Relaxed structures from a DFT study of an adatom of Ni on free-standing monolayer 1T-HfSe2

They can include metastable forms and reference structures, such as a clean host or a free molecule. Learned potentials proposed many of the starting structures, and made any amorphous part.

A slab (Hf36NiSe72), relaxed in HSE06:
109
Lattice="22.623 0 0 -11.3115 19.5921 0 0 0 19" pbc="T T F"
Se 5.646 1.082 7.832
Se 9.421 1.083 7.818
Se 13.202 1.083 7.818
Se 16.977 1.083 7.831
Se 3.758 4.35 7.843
Se 18.866 4.349 7.844
Se 7.534 4.352 7.818
Se 11.312 4.354 7.811
Se 15.089 4.352 7.818
Se -1.88 7.619 7.845
Se 1.88 7.619 7.844
Se 5.648 7.624 7.83
Se 9.425 7.626 7.817
Se 13.199 7.626 7.818
Se 16.976 7.624 7.831
Se -3.768 10.889 7.845
Se 0 10.884 7.845
Se 3.768 10.889 7.844
Se 7.538 10.898 7.842
Se 11.312 10.897 7.831
Se 15.086 10.899 7.844
Se -1.888 14.145 7.845
Se 1.888 14.145 7.844
Se -3.781 17.405 7.844
Se 0 17.406 7.83
Se 3.781 17.406 7.843
Se 1.863 1.078 7.879
Se 20.762 1.078 7.878
Se 0 4.346 7.862
Se -5.662 14.154 7.863
Se 5.662 14.153 7.861
Se 9.425 14.175 7.878
Se 13.2 14.175 7.88
Se -7.562 17.4 7.88
Se 7.562 17.4 7.878
Se 11.312 17.415 7.867
Hf 3.776 0.002 9.38
Hf 11.312 0.001 9.373
Hf 18.849 0.003 9.377
Hf 1.887 3.261 9.423
Hf 5.654 3.27 9.389
Hf 9.426 3.265 9.369
Hf 13.197 3.265 9.369
Hf 16.97 3.269 9.389
Hf 20.737 3.262 9.423
Hf -3.769 6.531 9.395
Hf 0.001 6.528 9.409
Hf 3.769 6.531 9.394
Hf 7.542 6.53 9.372
Hf 11.312 6.531 9.368
Hf 15.082 6.53 9.373
Hf -5.654 9.797 9.395
Hf -1.884 9.796 9.403
Hf 1.885 9.796 9.403
Hf 5.655 9.796 9.394
Hf 9.422 9.796 9.388
Hf 13.202 9.795 9.389
Hf -3.772 13.062 9.409
Hf 0 13.061 9.403
Hf 3.773 13.062 9.408
Hf 7.544 13.061 9.422
Hf 11.312 13.057 9.38
Hf 15.079 13.061 9.424
Hf -5.658 16.328 9.425
Hf -1.885 16.326 9.395
Hf 1.885 16.325 9.394
Hf 5.657 16.329 9.422
Hf -3.768 19.588 9.389
Hf 3.768 19.588 9.388
Hf 9.439 16.333 9.477
Hf 13.184 16.334 9.479
Hf 11.311 19.577 9.479
Se 7.549 2.181 10.936
Se 11.312 2.179 10.927
Se 15.075 2.181 10.936
Se 5.665 5.445 10.942
Se 9.429 5.441 10.927
Se 13.195 5.441 10.927
Se 16.959 5.445 10.943
Se 7.543 8.699 10.941
Se 11.312 8.699 10.935
Se 15.08 8.699 10.943
Se -1.878 18.509 10.943
Se 1.879 18.509 10.942
Se 0 2.192 10.998
Se 3.79 2.182 10.959
Se 18.834 2.18 10.958
Se -1.891 5.45 10.966
Se 1.891 5.45 10.966
Se -3.773 8.706 10.955
Se 0 8.71 10.962
Se 3.774 8.706 10.955
Se -5.652 11.964 10.967
Se -1.883 11.972 10.962
Se 1.884 11.972 10.961
Se 5.652 11.964 10.965
Se 9.432 11.954 10.957
Se 13.191 11.954 10.959
Se -7.529 15.231 10.999
Se -3.76 15.239 10.967
Se 0.001 15.241 10.955
Se 3.761 15.239 10.966
Se 7.529 15.231 10.996
Se -5.642 18.518 10.959
Se 5.643 18.518 10.957
Se 11.311 15.132 11.06
Se -9.336 18.557 11.061
Se 9.335 18.557 11.059
Ni 11.311 17.415 11.189

A slab (Hf36NiSe72, charge +2), relaxed in HSE06:
109
Lattice="22.623 0 0 -11.3115 19.5921 0 0 0 19" pbc="T T F"
Se 1.882 1.094 7.833
Se 20.741 1.094 7.834
Se -0.001 4.359 7.836
Se -1.889 7.624 7.835
Se 1.887 7.624 7.832
Se 5.666 7.612 7.845
Se 16.956 7.612 7.849
Se 11.313 10.848 7.818
Se -3.775 10.894 7.837
Se -0.001 10.897 7.836
Se 3.774 10.895 7.834
Se 7.551 10.876 7.835
Se 15.073 10.876 7.838
Se -5.662 14.165 7.847
Se 5.662 14.166 7.845
Se 9.438 14.155 7.831
Se 13.186 14.156 7.832
Se -7.54 17.43 7.849
Se 7.541 17.432 7.849
Se 11.311 17.412 7.824
Se 5.677 1.102 7.855
Se 9.425 1.082 7.902
Se 13.198 1.082 7.903
Se 16.945 1.104 7.857
Se 7.551 4.343 7.877
Se 11.312 4.332 7.893
Se 15.072 4.344 7.881
Se 3.782 4.352 7.85
Se 18.839 4.353 7.853
Se 9.432 7.601 7.858
Se 13.193 7.601 7.861
Se -1.889 14.167 7.857
Se 1.888 14.168 7.856
Se -3.775 17.429 7.884
Se 0 17.429 7.891
Se 3.775 17.431 7.884
Hf 3.82 0.05 9.349
Hf 11.312 12.966 9.329
Hf -9.386 16.307 9.341
Hf 9.386 16.307 9.34
Hf 0.001 0.031 9.359
Hf 18.801 0.052 9.35
Hf -1.887 3.294 9.4
Hf 1.886 3.295 9.398
Hf 5.662 3.297 9.442
Hf 16.961 3.298 9.445
Hf -3.766 6.544 9.399
Hf -0.001 6.543 9.391
Hf 3.765 6.544 9.394
Hf 7.541 6.527 9.423
Hf 11.312 6.523 9.437
Hf 15.082 6.528 9.427
Hf -5.646 9.789 9.392
Hf -1.882 9.799 9.392
Hf 1.88 9.798 9.39
Hf 5.645 9.79 9.388
Hf 9.411 9.763 9.413
Hf 13.213 9.764 9.415
Hf -7.521 13.038 9.39
Hf 7.52 13.037 9.387
Hf -3.765 13.054 9.403
Hf -0.001 13.057 9.406
Hf 3.763 13.053 9.4
Hf -5.634 16.321 9.425
Hf -1.879 16.319 9.435
Hf 1.879 16.319 9.435
Hf 5.634 16.32 9.425
Hf 7.563 0.003 9.468
Hf 11.311 0.003 9.47
Hf 15.06 0.004 9.469
Hf 9.431 3.271 9.465
Hf 13.194 3.271 9.466
Se -0.001 2.162 10.95
Se 9.439 11.978 10.94
Se 13.183 11.976 10.941
Se 3.756 2.17 10.958
Se 7.524 2.177 11.007
Se 11.311 2.173 11.023
Se 15.097 2.177 11.01
Se 18.866 2.171 10.961
Se -1.88 5.448 10.959
Se 1.88 5.448 10.957
Se 9.419 5.45 11
Se 13.202 5.45 11.002
Se 5.643 5.458 10.982
Se 16.98 5.458 10.987
Se -3.769 8.715 10.958
Se 0.001 8.714 10.952
Se 3.769 8.715 10.954
Se 7.533 8.718 10.97
Se 11.31 8.708 10.973
Se 15.089 8.718 10.974
Se -5.665 11.972 10.959
Se -1.889 11.973 10.961
Se 1.89 11.973 10.96
Se 5.665 11.972 10.956
Se -7.583 15.228 10.955
Se -3.788 15.229 10.984
Se 0 15.227 10.988
Se 3.788 15.229 10.983
Se 7.582 15.228 10.954
Se -9.399 18.542 11.017
Se -5.709 18.506 10.975
Se -1.896 18.489 11.017
Se 1.895 18.489 11.018
Se 5.709 18.505 10.976
Se 9.395 18.541 11.02
Se 11.311 15.117 11.058
Ni 11.311 17.328 11.182

A slab (Hf36NiSe72, charge -1, net moment 1 μB), relaxed in r2SCAN+rVV10:
109
Lattice="22.5286 0 0 -11.2643 19.5103 0 0 0 19" pbc="T T F"
Se 1.865 1.073 7.921
Se 5.619 1.076 7.88
Se 9.383 1.078 7.866
Se 13.147 1.078 7.866
Se 16.91 1.076 7.881
Se 20.665 1.074 7.921
Se 0.001 4.327 7.909
Se 3.742 4.331 7.887
Se 7.503 4.335 7.866
Se 11.265 4.336 7.854
Se 15.027 4.335 7.866
Se 18.788 4.331 7.886
Se -1.873 7.586 7.894
Se 1.875 7.586 7.894
Se 5.625 7.592 7.88
Se 9.385 7.594 7.866
Se 13.145 7.594 7.866
Se 16.905 7.592 7.88
Se -3.753 10.843 7.894
Se 0.001 10.839 7.893
Se 3.755 10.843 7.894
Se 7.507 10.854 7.887
Se 11.265 10.854 7.88
Se 15.022 10.853 7.887
Se -5.639 14.096 7.909
Se -1.88 14.088 7.894
Se 1.881 14.088 7.894
Se 5.641 14.096 7.909
Se 9.39 14.108 7.921
Se 13.14 14.107 7.921
Se -7.525 17.337 7.921
Se -3.765 17.333 7.887
Se 0.001 17.333 7.88
Se 3.767 17.333 7.887
Se 7.526 17.337 7.921
Se 11.265 17.343 7.86
Hf 11.265 0.001 9.419
Hf 15.027 -0.002 9.434
Hf 5.628 3.247 9.434
Hf 16.903 3.247 9.434
Hf 9.385 3.25 9.412
Hf 13.146 3.25 9.412
Hf 3.757 6.496 9.445
Hf 7.511 6.503 9.419
Hf 11.265 6.508 9.412
Hf 15.019 6.503 9.418
Hf 18.773 6.496 9.444
Hf -1.879 9.753 9.45
Hf 1.881 9.753 9.449
Hf 5.64 9.756 9.444
Hf 9.39 9.763 9.434
Hf 13.141 9.763 9.434
Hf 16.89 9.757 9.445
Hf -0.001 13.01 9.449
Hf 11.263 13.016 9.445
Hf -1.882 16.264 9.445
Hf 1.883 16.264 9.444
Hf -7.516 19.505 9.444
Hf -3.761 19.508 9.434
Hf 7.517 19.505 9.445
Hf 1.876 3.239 9.47
Hf 20.655 3.238 9.469
Hf 0 6.496 9.455
Hf -3.761 13.01 9.455
Hf 3.759 13.009 9.455
Hf 7.518 13.016 9.47
Hf 15.009 13.016 9.469
Hf -5.643 16.262 9.47
Hf 5.645 16.262 9.47
Hf 9.41 16.271 9.496
Hf 13.12 16.272 9.496
Hf 11.265 19.484 9.497
Se 0.001 2.171 11.044
Se 3.771 2.178 11.009
Se 7.517 2.172 10.987
Se 11.265 2.171 10.971
Se 15.013 2.172 10.988
Se 18.759 2.178 11.009
Se -1.88 5.425 11.011
Se 1.881 5.425 11.011
Se 5.642 5.421 10.989
Se 9.391 5.418 10.971
Se 13.14 5.418 10.971
Se 16.888 5.422 10.989
Se -3.757 8.67 11.002
Se 0.001 8.673 11.006
Se 3.759 8.669 11.003
Se 7.513 8.662 10.989
Se 11.265 8.664 10.988
Se 15.017 8.662 10.989
Se -5.628 11.917 11.011
Se -1.875 11.923 11.006
Se 1.877 11.922 11.006
Se 5.63 11.917 11.011
Se 9.387 11.905 11.009
Se 13.144 11.905 11.009
Se -7.506 15.173 11.044
Se -3.748 15.175 11.011
Se 0 15.178 11.003
Se 3.749 15.175 11.011
Se 7.508 15.173 11.045
Se -5.615 18.435 11.009
Se -1.87 18.434 10.989
Se 1.872 18.434 10.99
Se 5.617 18.435 11.009
Se 11.265 15.061 11.116
Ni 11.264 17.342 11.146
Se -9.288 18.483 11.116
Se 9.289 18.484 11.116

A slab (Hf36NiSe72, charge -1, net moment 1 μB), relaxed in HSE06:
109
Lattice="22.623 0 0 -11.3115 19.5921 0 0 0 19" pbc="T T F"
Se 11.311 4.354 7.844
Se 1.868 1.079 7.908
Se 5.642 1.081 7.865
Se 9.422 1.083 7.854
Se 13.201 1.083 7.854
Se 16.981 1.081 7.865
Se 20.755 1.079 7.908
Se 0 4.345 7.895
Se 3.757 4.349 7.873
Se 18.866 4.349 7.873
Se 7.534 4.353 7.854
Se 15.089 4.353 7.854
Se -1.881 7.618 7.88
Se 1.881 7.618 7.88
Se 5.648 7.623 7.867
Se 9.424 7.625 7.854
Se 13.199 7.625 7.854
Se 16.975 7.623 7.867
Se -3.77 10.888 7.88
Se 0 10.884 7.88
Se 3.77 10.888 7.88
Se 7.538 10.899 7.872
Se 11.311 10.901 7.865
Se 15.085 10.899 7.873
Se -1.888 14.147 7.88
Se 1.888 14.147 7.879
Se -5.663 14.154 7.894
Se 5.663 14.154 7.894
Se 9.426 14.169 7.907
Se 13.197 14.169 7.907
Se -7.558 17.405 7.907
Se -3.782 17.406 7.872
Se 0 17.407 7.866
Se 3.781 17.406 7.872
Se 7.558 17.405 7.907
Se 11.312 17.416 7.87
Hf 11.311 0.001 9.407
Hf 5.649 3.259 9.421
Hf 9.422 3.263 9.402
Hf 13.201 3.263 9.402
Hf 16.975 3.258 9.421
Hf 0 6.523 9.444
Hf 3.772 6.522 9.432
Hf 7.542 6.531 9.408
Hf 11.312 6.536 9.402
Hf 15.082 6.531 9.408
Hf 18.851 6.522 9.432
Hf -1.888 9.794 9.437
Hf 1.888 9.794 9.437
Hf 5.664 9.798 9.431
Hf 9.429 9.806 9.42
Hf 13.194 9.806 9.421
Hf 16.959 9.799 9.432
Hf -3.777 13.065 9.443
Hf -0.001 13.065 9.436
Hf 3.776 13.065 9.442
Hf 11.311 13.077 9.428
Hf -1.892 16.333 9.431
Hf 1.891 16.333 9.431
Hf -7.554 19.584 9.428
Hf -3.78 19.589 9.42
Hf 3.78 19.59 9.42
Hf 7.554 19.584 9.427
Hf 1.882 3.25 9.456
Hf 20.742 3.25 9.456
Hf 7.551 13.072 9.455
Hf 15.071 13.072 9.455
Hf -5.67 16.33 9.456
Hf 5.67 16.331 9.455
Hf 9.447 16.339 9.5
Hf 13.175 16.339 9.5
Hf 11.311 19.568 9.501
Se 0 2.188 11.04
Se 3.785 2.185 10.995
Se 7.547 2.18 10.976
Se 11.311 2.18 10.961
Se 15.076 2.18 10.976
Se 18.838 2.185 10.995
Se -1.889 5.449 10.999
Se 1.889 5.449 10.999
Se 5.665 5.443 10.978
Se 9.429 5.441 10.961
Se 13.194 5.441 10.961
Se 16.958 5.443 10.978
Se -3.774 8.706 10.99
Se 0 8.71 10.995
Se 3.774 8.706 10.99
Se 7.544 8.7 10.978
Se 11.311 8.701 10.976
Se 15.078 8.7 10.978
Se -5.652 11.967 10.998
Se -1.884 11.972 10.994
Se 1.884 11.972 10.994
Se 5.652 11.967 10.998
Se 9.426 11.956 10.994
Se 13.197 11.956 10.995
Se -7.532 15.233 11.039
Se -3.763 15.239 10.998
Se 0 15.243 10.989
Se 3.763 15.239 10.998
Se 7.532 15.233 11.039
Se -5.641 18.512 10.995
Se -1.88 18.511 10.977
Se 1.88 18.511 10.977
Se 5.641 18.512 10.994
Se 11.311 15.125 11.101
Se -9.328 18.56 11.1
Se 9.328 18.561 11.1
Ni 11.311 17.415 11.156

A slab (Hf36NiSe72, charge -2), relaxed in r2SCAN+rVV10:
109
Lattice="22.5286 0 0 -11.2643 19.5103 0 0 0 19" pbc="T T F"
Se 1.863 1.082 7.935
Se 5.62 1.074 7.896
Se 9.387 1.075 7.896
Se 13.153 1.074 7.896
Se 16.911 1.082 7.936
Se 20.651 1.084 7.855
Se -0.009 4.324 7.935
Se 3.737 4.325 7.896
Se 7.505 4.329 7.88
Se 11.269 4.329 7.881
Se 15.036 4.325 7.897
Se 18.782 4.324 7.935
Se -1.877 7.577 7.923
Se 1.863 7.582 7.896
Se 5.624 7.586 7.88
Se 9.387 7.587 7.864
Se 13.149 7.586 7.88
Se 16.91 7.582 7.896
Se -3.752 10.837 7.908
Se -0.003 10.837 7.908
Se 3.747 10.843 7.896
Se 7.506 10.846 7.88
Se 11.267 10.846 7.88
Se 15.027 10.843 7.895
Se -5.633 14.094 7.908
Se -1.877 14.091 7.905
Se 1.878 14.094 7.908
Se 5.63 14.106 7.896
Se 9.387 14.111 7.896
Se 13.144 14.106 7.896
Se -7.518 17.347 7.923
Se -3.758 17.341 7.908
Se 0.003 17.341 7.908
Se 3.764 17.348 7.923
Se 7.515 17.355 7.935
Se 11.258 17.356 7.935
Hf 5.617 3.25 9.447
Hf 13.157 3.25 9.448
Hf 9.387 3.253 9.431
Hf 3.746 6.491 9.447
Hf 7.504 6.5 9.426
Hf 11.27 6.5 9.426
Hf 15.028 6.491 9.448
Hf 5.633 9.754 9.431
Hf 9.387 9.762 9.425
Hf 13.141 9.754 9.431
Hf 7.515 13.021 9.448
Hf 11.258 13.021 9.447
Hf 3.732 0.005 9.483
Hf 7.499 0.01 9.461
Hf 11.275 0.01 9.461
Hf 15.041 0.005 9.484
Hf 18.803 0.017 9.511
Hf 22.499 0.017 9.511
Hf 1.858 3.241 9.475
Hf 16.915 3.241 9.475
Hf 20.651 3.218 9.511
Hf -0.007 6.482 9.483
Hf 18.781 6.481 9.483
Hf -1.878 9.745 9.47
Hf 1.881 9.741 9.461
Hf 16.893 9.741 9.46
Hf -3.761 13.004 9.463
Hf 0.005 13.003 9.463
Hf 3.769 13.011 9.461
Hf 15.005 13.011 9.46
Hf -5.641 16.264 9.469
Hf -1.878 16.265 9.463
Hf 1.886 16.263 9.47
Hf 5.647 16.275 9.484
Hf 9.387 16.28 9.474
Hf 13.126 16.275 9.483
Se 3.773 2.171 11.027
Se 7.516 2.176 11.005
Se 11.258 2.176 11.005
Se 15.001 2.171 11.028
Se 1.89 5.433 11.027
Se 5.638 5.423 11.008
Se 9.387 5.422 10.984
Se 13.136 5.423 11.008
Se 16.884 5.433 11.028
Se -3.757 8.677 11.024
Se 0.002 8.677 11.024
Se 3.765 8.673 11.005
Se 7.512 8.669 10.984
Se 11.262 8.67 10.984
Se 15.009 8.673 11.005
Se -5.636 11.921 11.018
Se -1.878 11.924 11.019
Se 1.881 11.921 11.019
Se 5.636 11.913 11.005
Se 9.387 11.916 11.008
Se 13.138 11.913 11.004
Se -7.506 15.17 11.024
Se -3.754 15.174 11.019
Se -0.001 15.174 11.019
Se 3.751 15.17 11.024
Se 7.504 15.157 11.028
Se 11.27 15.157 11.027
Se -5.626 18.425 11.024
Se -1.878 18.43 11.019
Se 1.871 18.425 11.024
Ni 20.652 1.084 11.105
Se 0.106 2.229 11.145
Se 18.668 2.229 11.145
Se -1.877 5.423 11.071
Se 9.387 18.304 11.145
Se -9.384 18.425 11.07
Se 5.63 18.425 11.071

A slab (Hf36NiSe72, charge -2), relaxed in HSE06:
109
Lattice="22.623 0 0 -11.3115 19.5921 0 0 0 19" pbc="T T F"
Se 1.871 1.083 7.936
Se 5.643 1.077 7.893
Se 9.427 1.078 7.892
Se 13.211 1.077 7.893
Se 16.983 1.083 7.936
Se 20.739 1.088 7.877
Se -0.011 4.343 7.935
Se 3.751 4.343 7.891
Se 7.536 4.346 7.874
Se 11.317 4.346 7.874
Se 15.102 4.342 7.891
Se 18.865 4.343 7.935
Se -1.885 7.609 7.922
Se 1.869 7.613 7.893
Se 5.647 7.619 7.874
Se 9.427 7.619 7.857
Se 13.207 7.619 7.874
Se 16.984 7.614 7.893
Se -3.766 10.883 7.907
Se -0.004 10.883 7.907
Se 3.762 10.89 7.892
Se 7.537 10.894 7.875
Se 11.316 10.893 7.874
Se 15.091 10.89 7.892
Se -5.655 14.154 7.907
Se -1.885 14.15 7.906
Se 1.886 14.155 7.907
Se 5.653 14.168 7.894
Se 9.427 14.173 7.892
Se 13.2 14.167 7.894
Se -7.55 17.421 7.923
Se -3.774 17.413 7.907
Se 0.004 17.413 7.907
Se 3.781 17.421 7.922
Se 7.545 17.431 7.936
Se 11.309 17.431 7.936
Hf 5.637 3.263 9.443
Hf 9.427 3.266 9.426
Hf 13.217 3.263 9.443
Hf 3.759 6.516 9.443
Hf 7.534 6.526 9.417
Hf 11.32 6.526 9.417
Hf 15.095 6.515 9.442
Hf 5.656 9.796 9.426
Hf 9.427 9.805 9.418
Hf 13.197 9.796 9.426
Hf 7.548 13.08 9.443
Hf 11.305 13.079 9.443
Hf 3.744 0.005 9.484
Hf 7.529 0.011 9.459
Hf 11.325 0.011 9.459
Hf 15.11 0.005 9.485
Hf 18.884 0.017 9.528
Hf 22.594 0.017 9.529
Hf 20.739 3.231 9.528
Hf 1.86 3.251 9.47
Hf 16.994 3.25 9.47
Hf -0.009 6.505 9.484
Hf 18.862 6.505 9.484
Hf -1.885 9.784 9.471
Hf 1.889 9.78 9.458
Hf 16.964 9.78 9.459
Hf -3.776 13.058 9.464
Hf 0.007 13.058 9.463
Hf 3.787 13.067 9.459
Hf 15.067 13.067 9.459
Hf -5.666 16.333 9.472
Hf -1.885 16.334 9.463
Hf 1.896 16.333 9.471
Hf 5.674 16.349 9.485
Hf 13.179 16.348 9.484
Hf 9.427 16.357 9.471
Se 3.789 2.182 11.026
Se 7.548 2.187 11.001
Se 11.306 2.187 11.001
Se 15.065 2.182 11.026
Se 5.663 5.446 11.002
Se 9.427 5.447 10.977
Se 13.191 5.446 11.002
Se 1.899 5.455 11.025
Se 16.954 5.455 11.025
Se -3.773 8.714 11.024
Se 0.004 8.714 11.024
Se 3.782 8.708 11.001
Se 7.545 8.705 10.978
Se 11.308 8.705 10.977
Se 15.071 8.708 11.001
Se -5.66 11.97 11.017
Se -1.885 11.975 11.02
Se 1.891 11.97 11.017
Se 5.661 11.963 11.002
Se 9.427 11.965 11.003
Se 13.192 11.963 11.002
Se -7.536 15.232 11.025
Se -3.768 15.238 11.02
Se -0.001 15.238 11.02
Se 3.767 15.232 11.024
Se 7.537 15.221 11.026
Se 11.317 15.22 11.026
Se -5.648 18.503 11.024
Se -1.885 18.509 11.017
Se 1.879 18.504 11.024
Ni 20.739 1.089 11.134
Se 0.106 2.238 11.142
Se 18.748 2.238 11.142
Se -1.885 5.453 11.081
Se 9.427 18.383 11.143
Se -9.417 18.499 11.082
Se 5.648 18.499 11.082

A slab (Hf36NiSe72, charge +2), relaxed in HSE06:
109
Lattice="22.623 0 0 -11.3115 19.5921 0 0 0 19" pbc="T T F"
Se 1.897 1.073 7.833
Se 5.684 1.099 7.825
Se 16.937 1.099 7.823
Se 20.725 1.073 7.832
Se 0 4.336 7.834
Se 18.839 4.344 7.848
Se -1.889 7.606 7.836
Se 1.889 7.606 7.837
Se -3.778 10.876 7.837
Se 0 10.874 7.828
Se 3.777 10.876 7.838
Se -5.661 14.143 7.833
Se -1.887 14.144 7.824
Se 1.886 14.144 7.824
Se 5.66 14.143 7.833
Se 9.427 14.147 7.833
Se 13.195 14.147 7.833
Se -7.543 17.408 7.819
Se -3.764 17.423 7.829
Se -0.001 17.425 7.83
Se 3.762 17.423 7.828
Se 7.542 17.409 7.818
Se 11.311 17.42 7.816
Se 9.432 1.105 7.852
Se 13.189 1.105 7.852
Se 3.782 4.344 7.85
Se 7.544 4.358 7.871
Se 11.31 4.371 7.881
Se 15.076 4.358 7.869
Se 5.668 7.613 7.862
Se 9.43 7.622 7.886
Se 13.191 7.622 7.885
Se 16.953 7.613 7.86
Se 7.552 10.879 7.864
Se 11.311 10.858 7.85
Se 15.07 10.879 7.863
Hf 0 0.046 9.329
Hf 3.851 0.025 9.33
Hf 18.77 0.027 9.329
Hf 11.312 12.995 9.338
Hf -9.396 16.309 9.344
Hf 9.392 16.309 9.342
Hf 11.311 0 9.405
Hf -1.894 3.289 9.395
Hf 1.892 3.288 9.397
Hf 5.674 3.284 9.429
Hf 9.433 3.263 9.438
Hf 13.188 3.264 9.436
Hf 16.947 3.285 9.427
Hf -3.769 6.539 9.401
Hf -0.001 6.54 9.391
Hf 3.768 6.538 9.403
Hf 7.543 6.53 9.441
Hf 15.079 6.53 9.439
Hf -5.642 9.794 9.409
Hf -1.882 9.798 9.39
Hf 1.881 9.799 9.39
Hf 5.641 9.794 9.41
Hf -7.52 13.047 9.406
Hf 7.519 13.047 9.407
Hf -3.759 13.059 9.388
Hf 0 13.057 9.382
Hf 3.759 13.059 9.388
Hf -5.626 16.318 9.382
Hf -1.875 16.318 9.38
Hf 1.873 16.318 9.379
Hf 5.623 16.319 9.381
Hf -3.734 19.584 9.412
Hf 3.733 19.585 9.41
Hf 11.311 6.522 9.461
Hf 9.409 9.776 9.454
Hf 13.214 9.776 9.453
Se 3.756 2.138 10.948
Se 18.864 2.139 10.946
Se -0.002 2.153 10.943
Se -1.883 11.97 10.948
Se 1.882 11.971 10.948
Se -3.768 15.239 10.947
Se 0 15.233 10.944
Se 3.767 15.239 10.946
Se -7.552 15.271 10.944
Se 7.55 15.273 10.944
Se -5.653 18.503 10.937
Se 5.651 18.504 10.936
Se 7.538 2.168 10.977
Se 11.311 2.167 10.986
Se 15.083 2.169 10.975
Se -1.882 5.431 10.959
Se 1.879 5.431 10.961
Se 5.638 5.436 10.985
Se 9.419 5.442 11.003
Se 13.203 5.442 11.002
Se 16.983 5.437 10.984
Se -3.763 8.706 10.963
Se -0.001 8.7 10.951
Se 3.761 8.707 10.964
Se 7.525 8.716 10.996
Se 11.311 8.724 11.003
Se 15.097 8.715 10.994
Se -5.652 11.985 10.964
Se 5.651 11.986 10.965
Se 9.441 12.009 10.96
Se 13.182 12.007 10.96
Se 11.312 15.205 10.998
Se -9.346 18.535 11.029
Se -1.88 18.488 10.962
Se 1.879 18.489 10.961
Se 9.34 18.538 11.031
Ni 11.306 17.473 11.184

A slab (Hf36NiSe72, charge +1, net moment 1 μB), relaxed in HSE06:
109
Lattice="22.623 0 0 -11.3115 19.5921 0 0 0 19" pbc="T T F"
Se 1.863 1.073 7.724
Se 5.669 1.093 7.666
Se 9.426 1.084 7.673
Se 13.201 1.085 7.677
Se 16.96 1.092 7.672
Se 20.762 1.073 7.727
Se -0.001 4.345 7.695
Se 3.765 4.349 7.677
Se 15.087 4.35 7.676
Se 18.857 4.348 7.69
Se 7.543 4.35 7.664
Se 11.316 4.35 7.669
Se -1.885 7.62 7.677
Se 1.879 7.619 7.67
Se 5.654 7.62 7.662
Se 9.43 7.618 7.662
Se 13.2 7.621 7.671
Se 16.969 7.622 7.678
Se -3.773 10.893 7.684
Se -0.005 10.887 7.674
Se 3.767 10.89 7.67
Se 7.542 10.892 7.676
Se 11.314 10.87 7.662
Se 15.081 10.896 7.693
Se -1.894 14.149 7.685
Se 1.884 14.149 7.678
Se -5.668 14.158 7.711
Se 5.662 14.156 7.695
Se 9.428 14.178 7.722
Se 13.195 14.183 7.737
Se -7.57 17.401 7.739
Se -3.782 17.411 7.696
Se -0.002 17.413 7.68
Se 3.777 17.414 7.691
Se 7.566 17.401 7.727
Se 11.314 17.414 7.796
Hf 3.84 0.039 9.196
Hf 11.312 0.001 9.232
Hf 18.788 0.037 9.2
Hf 5.668 3.293 9.24
Hf 9.431 3.268 9.23
Hf 13.193 3.267 9.237
Hf -3.767 6.541 9.233
Hf 0 6.538 9.236
Hf 3.768 6.542 9.22
Hf 7.543 6.53 9.216
Hf 11.311 6.524 9.228
Hf 15.081 6.529 9.23
Hf -5.647 9.796 9.237
Hf -1.883 9.799 9.237
Hf 1.88 9.799 9.228
Hf 5.645 9.792 9.219
Hf 9.409 9.772 9.237
Hf 13.213 9.771 9.247
Hf 11.313 12.982 9.193
Hf -0.002 13.058 9.237
Hf 3.764 13.058 9.236
Hf -1.881 16.32 9.239
Hf 1.877 16.318 9.234
Hf 0.002 0.038 9.304
Hf -1.891 3.287 9.261
Hf 1.896 3.288 9.256
Hf 16.957 3.291 9.253
Hf -7.533 13.049 9.272
Hf 7.527 13.041 9.255
Hf -3.768 13.06 9.252
Hf -9.412 16.318 9.325
Hf -5.642 16.325 9.275
Hf 5.635 16.321 9.262
Hf 9.395 16.305 9.304
Hf -3.741 19.59 9.251
Hf 3.743 19.587 9.253
Se 0.004 2.201 10.837
Se 3.791 2.185 10.791
Se 7.547 2.185 10.789
Se 11.311 2.177 10.79
Se 15.077 2.18 10.796
Se 18.841 2.171 10.799
Se 9.423 5.445 10.782
Se 13.196 5.443 10.788
Se -1.886 5.453 10.805
Se 1.891 5.456 10.799
Se 5.658 5.454 10.785
Se 16.967 5.45 10.799
Se -3.769 8.708 10.797
Se 0.002 8.71 10.793
Se 3.77 8.708 10.784
Se 7.533 8.7 10.784
Se 11.308 8.699 10.786
Se 15.085 8.702 10.799
Se -5.652 11.964 10.815
Se -1.882 11.971 10.801
Se 1.884 11.97 10.793
Se 5.648 11.961 10.798
Se 9.43 11.95 10.789
Se 13.179 11.958 10.8
Se -3.761 15.238 10.816
Se 0.001 15.236 10.798
Se 3.761 15.233 10.806
Se 7.523 15.223 10.837
Se -5.652 18.525 10.804
Se -1.878 18.503 10.802
Se 1.879 18.5 10.801
Se 5.655 18.516 10.8
Se 11.29 15.106 10.917
Se -7.529 15.23 10.852
Se 9.35 18.548 10.902
Se -9.325 18.588 10.919
Ni 11.349 17.39 11.338
